Relaxed crystal structures

Ti4C3O (R-3m), relaxed in r2SCAN:
{"group": "R-3m", "cell": {"a": 3.063, "c": 29.871}, "sites": [["Ti", "6c", 0, 0, 0.1204], ["Ti", "6c", 0, 0, 0.3734], ["C", "3a", 0, 0, 0], ["C", "6c", 0, 0, 0.2485], ["O", "3b", 0, 0, 0.5]]}

Ti2ReZn (Fm-3m), relaxed in r2SCAN:
{"group": "Fm-3m", "cell": {"a": 6.229}, "sites": [["Ti", "8c", 0.25, 0.25, 0.25], ["Re", "4a", 0, 0, 0], ["Zn", "4b", 0.5, 0.5, 0.5]]}

TiIrBe4 (F-43m), relaxed in r2SCAN:
{"group": "F-43m", "cell": {"a": 6.193}, "sites": [["Ti", "4a", 0, 0, 0], ["Ir", "4c", 0.25, 0.25, 0.25], ["Be", "16e", 0.6257, 0.6257, 0.6257]]}
